Relaxed structures: P63/mmc InGaO3(0001) on I-42d SiO2(110)

8 cells of InGaO3(0001) on 3 of SiO2(110), with [2-1-10] along [1-10]; the film is strained by +4.0% and −4.9% in the plane and +0.4% along its normal. The learned potential PET-MAD placed the film on the substrate, for up to three pairs of terminations. DFT then relaxed up to 6 Å on each side of the interface, with the rest of the substrate held and the rest of the film rigid, and the same atoms of each slab alone.

The strained slab of P63/mmc InGaO3(0001) alone (24 Ga, 24 In and 72 O atoms), relaxed in r2SCAN+rVV10:
120
Lattice="4.7502 5.0174 0 -10.3247 5.0174 0 0 0 33.6" pbc="T T F"
O -4.288 3.368 7.247
O -1.913 5.876 7.246
O -8.261 7.128 7.246
O -5.885 9.636 7.245
Ga -3.074 4.597 7.874
Ga -9.422 5.849 7.873
Ga -0.699 7.105 7.874
Ga -7.047 8.358 7.873
O -1.97 1.175 9.716
O 0.405 3.684 9.716
O -2.827 4.364 9.654
O -5.945 4.938 9.716
O -9.177 5.619 9.653
O -0.452 6.873 9.653
O -3.57 7.447 9.717
O -6.802 8.128 9.653
In -1.427 3.039 10.687
In -7.777 4.294 10.687
In 0.948 5.548 10.687
In -5.402 6.803 10.687
In 1.688 2.468 10.856
In -4.662 3.722 10.856
In 4.064 4.977 10.856
In -2.286 6.231 10.856
O -3.292 2.426 11.798
O -0.917 4.935 11.798
O -7.267 6.189 11.798
O -4.891 8.697 11.798
O -0.103 1.786 11.858
O 2.272 4.294 11.858
O -4.078 5.549 11.858
O -1.703 8.057 11.858
Ga -0.178 1.857 13.781
Ga -3.353 2.484 13.781
O 1.624 2.528 13.782
O -1.551 3.156 13.782
O -4.726 3.783 13.782
O -7.901 4.41 13.782
Ga 2.197 4.365 13.781
Ga -0.978 4.993 13.781
O 3.999 5.037 13.782
Ga -4.153 5.62 13.781
O 0.824 5.664 13.782
Ga -7.328 6.247 13.781
O -2.351 6.292 13.782
O -5.526 6.919 13.782
Ga -1.778 8.128 13.781
Ga -4.953 8.756 13.781
O -0.127 1.807 15.738
O -3.302 2.434 15.738
O 2.248 4.316 15.738
O -0.927 4.943 15.738
O -4.102 5.57 15.738
O -7.277 6.197 15.738
O -1.727 8.079 15.738
O -4.902 8.706 15.738
In 1.699 2.459 16.801
In -1.476 3.086 16.801
In -4.651 3.713 16.801
In -7.826 4.34 16.801
In 4.074 4.967 16.801
In 0.899 5.595 16.801
In -2.276 6.222 16.801
In -5.451 6.849 16.801
O -2.025 1.228 17.865
O 0.35 3.736 17.865
O -2.825 4.363 17.865
O -6 4.991 17.865
O -9.175 5.618 17.865
O -0.45 6.872 17.865
O -3.625 7.499 17.865
O -6.8 8.127 17.865
Ga -1.973 1.177 19.822
O 1.774 2.387 19.822
O -1.401 3.014 19.822
O -4.576 3.641 19.822
Ga 0.402 3.686 19.822
O -7.751 4.269 19.822
Ga -2.773 4.313 19.822
Ga -5.948 4.94 19.822
O 4.149 4.896 19.822
O 0.974 5.523 19.822
Ga -9.123 5.567 19.822
O -2.201 6.15 19.822
O -5.376 6.777 19.822
Ga -0.398 6.822 19.822
Ga -3.573 7.449 19.822
Ga -6.748 8.076 19.822
O -2.045 1.245 21.747
O 0.33 3.753 21.747
O -6.02 5.008 21.747
O -3.645 7.516 21.747
O -2.827 4.364 21.804
O -9.177 5.618 21.804
O -0.452 6.873 21.804
O -6.802 8.127 21.804
In -1.46 3.069 22.753
In -7.81 4.324 22.753
In 0.915 5.578 22.753
In -5.435 6.832 22.753
In 1.656 2.498 22.914
In -4.694 3.752 22.914
In 4.031 5.007 22.914
In -2.319 6.261 22.914
O -0.172 1.85 23.878
O 2.203 4.359 23.878
O -4.147 5.613 23.878
O -1.772 8.122 23.878
O -3.295 2.429 23.95
O -0.92 4.937 23.95
O -7.27 6.192 23.95
O -4.895 8.7 23.95
Ga -3.084 2.227 25.746
Ga -0.709 4.736 25.746
Ga -7.059 5.99 25.746
Ga -4.684 8.499 25.746
O -1.871 3.457 26.38
O -8.221 4.711 26.38
O 0.504 5.966 26.38
O -5.846 7.22 26.38
